Relaxed crystal structures

In6WO12 (R-3), relaxed in PBEsol:
{"group": "R-3", "cell": {"a": 9.518, "c": 8.949}, "sites": [["In", "18f", 0.0334, 0.2496, 0.6442], ["W", "3a", 0, 0, 0], ["O", "18f", 0.0164, 0.1765, 0.881], ["O", "18f", 0.0195, 0.2187, 0.3948]]}
